Relaxed structures: R-3m Y2C(0001) on P21/m MoTe2(001)

4 cells of Y2C(0001) on 2 of MoTe2(001), with [11-20] along [010]; the film is strained by +1.2% and −3.1% in the plane and +0.9% along its normal. The learned potential PET-MAD placed the film on the substrate, for up to three pairs of terminations. DFT then relaxed up to 6 Å on each side of the interface, with the rest of the substrate held and the rest of the film rigid, and the same atoms of each slab alone.

The interface (8 C, 8 Mo, 16 Te and 16 Y atoms), relaxed in r2SCAN+rVV10:
48
Lattice="-6.9945 0 0 -3.4973 -6.3308 0 0 0 35.84" pbc="T T F"
Te -6.115 -1.29 6.912
Te -2.618 -1.29 6.912
Te -7.867 -4.434 7.483
Te -4.369 -4.434 7.483
Mo -7.865 -1.955 8.863
Mo -4.368 -1.955 8.863
Mo -9.618 -5.998 9.063
Mo -6.121 -5.998 9.063
Te -6.119 -3.527 10.412
Te -2.622 -3.527 10.412
Te -4.372 -0.332 11.012
Te -0.874 -0.332 11.012
Te -7.862 -2.883 13.931
Te -4.322 -2.769 14.038
Te -9.616 -6.038 14.424
Te -6.066 -5.937 14.571
Mo -6.211 -2.143 15.905
Mo -2.481 -2.102 15.931
Mo -8.02 -4.528 16.026
Mo -4.154 -4.486 16.046
Te -4.376 -0.634 17.526
Te -0.799 -0.59 17.562
Te -6.093 -3.881 17.861
Te -2.577 -3.726 18.018
Y -7.825 -4.912 20.219
Y -4.335 -4.899 20.22
Y -6.077 -1.703 20.159
Y -2.58 -1.66 20.2
C -9.576 -5.943 21.53
C -6.077 -5.928 21.549
C -7.825 -2.759 21.504
C -4.329 -2.756 21.509
Y -6.077 -3.816 22.875
Y -2.579 -3.821 22.869
Y -4.335 -0.674 22.892
Y -0.825 -0.675 22.889
Y -9.541 -5.913 26.269
Y -6.043 -5.913 26.269
Y -7.792 -2.748 26.269
Y -4.295 -2.748 26.269
C -6.046 -3.805 27.659
C -2.549 -3.805 27.659
C -4.297 -0.639 27.659
C -0.8 -0.639 27.659
Y -7.793 -4.86 28.966
Y -4.295 -4.86 28.966
Y -6.044 -1.695 28.966
Y -2.547 -1.695 28.966

The strained slab of R-3m Y2C(0001) alone (8 C and 16 Y atoms), relaxed in r2SCAN+rVV10:
24
Lattice="-6.9945 0 0 -3.4973 -6.3308 0 0 0 22.4" pbc="T T F"
Y -7.849 -4.897 6.884
Y -4.352 -4.897 6.884
Y -6.101 -1.731 6.884
Y -2.603 -1.731 6.884
C -9.594 -5.958 8.119
C -6.097 -5.958 8.119
C -7.846 -2.792 8.119
C -4.349 -2.792 8.119
Y -6.097 -3.841 9.57
Y -2.6 -3.841 9.57
Y -4.348 -0.676 9.57
Y -0.851 -0.676 9.57
Y -9.588 -5.916 12.896
Y -6.091 -5.916 12.896
Y -7.84 -2.75 12.896
Y -4.342 -2.75 12.896
C -6.094 -3.807 14.286
C -2.596 -3.807 14.286
C -4.345 -0.642 14.286
C -0.848 -0.642 14.286
Y -7.84 -4.863 15.593
Y -4.343 -4.863 15.593
Y -6.092 -1.697 15.593
Y -2.594 -1.697 15.593

The interface (8 C, 8 Mo, 16 Te and 16 Y atoms), relaxed in r2SCAN+rVV10:
48
Lattice="-6.9945 0 0 -3.4973 -6.3308 0 0 0 35.84" pbc="T T F"
Te -7.869 -2.703 6.911
Te -4.371 -2.703 6.911
Te -9.618 -5.89 7.483
Te -6.12 -5.89 7.483
Mo -6.119 -2.034 8.86
Mo -2.622 -2.034 8.86
Mo -7.871 -4.321 9.063
Mo -4.374 -4.321 9.063
Te -4.378 -0.468 10.41
Te -0.881 -0.468 10.41
Te -6.12 -3.659 11.012
Te -2.623 -3.659 11.012
Te -6.119 -1.082 13.934
Te -2.579 -1.19 14.041
Te -4.377 -4.253 14.426
Te -7.822 -4.355 14.575
Mo -7.734 -1.858 15.937
Mo -4.466 -1.817 15.909
Mo -9.776 -5.765 16.028
Mo -5.909 -5.802 16.047
Te -2.632 -3.326 17.53
Te -6.05 -3.369 17.564
Te -4.352 -0.079 17.863
Te -0.836 -0.232 18.021
Y -9.577 -5.377 20.223
Y -6.087 -5.391 20.223
Y -7.83 -2.298 20.204
Y -4.333 -2.255 20.163
C -4.337 -4.347 21.533
C -6.083 -1.2 21.507
C -2.587 -1.204 21.513
C -7.831 -4.361 21.552
Y -6.077 -3.283 22.892
Y -2.593 -3.285 22.895
Y -4.335 -0.143 22.879
Y -0.838 -0.138 22.872
Y -7.872 -4.379 26.271
Y -4.374 -4.379 26.271
Y -6.123 -1.214 26.271
Y -2.626 -1.214 26.271
C -6.125 -3.322 27.66
C -2.628 -3.322 27.66
C -4.377 -0.157 27.66
C -0.88 -0.157 27.66
Y -9.621 -5.432 28.968
Y -6.124 -5.432 28.968
Y -7.872 -2.267 28.968
Y -4.375 -2.267 28.968
